Relaxed crystal structures

KRh3Pb2 (P6/mmm), relaxed in r2SCAN:
{"group": "P6/mmm", "cell": {"a": 6.102, "c": 4.14}, "sites": [["Rh", "3f", 0.5, 0, 0], ["K", "1a", 0, 0, 0], ["Pb", "2d", "1/3", "2/3", 0.5]]}

BaRh2Pb (R-3m), relaxed in r2SCAN:
{"group": "R-3m", "cell": {"a": 6.012, "c": 25.625}, "sites": [["Ba", "3a", 0, 0, 0], ["Ba", "6c", 0, 0, 0.1347], ["Pb", "3b", 0, 0, 0.5], ["Pb", "6c", 0, 0, 0.3359], ["Rh", "18h", 0.507, 0.493, 0.082]]}

BaRh3Pb2 (P6/mmm), relaxed in r2SCAN:
{"group": "P6/mmm", "cell": {"a": 6.093, "c": 4.239}, "sites": [["Rh", "3f", 0.5, 0, 0], ["Ba", "1a", 0, 0, 0], ["Pb", "2d", "1/3", "2/3", 0.5]]}

SrRh3Pb2 (P6/mmm), relaxed in r2SCAN:
{"group": "P6/mmm", "cell": {"a": 5.987, "c": 4.257}, "sites": [["Rh", "3f", 0.5, 0, 0], ["Sr", "1a", 0, 0, 0], ["Pb", "2d", "1/3", "2/3", 0.5]]}
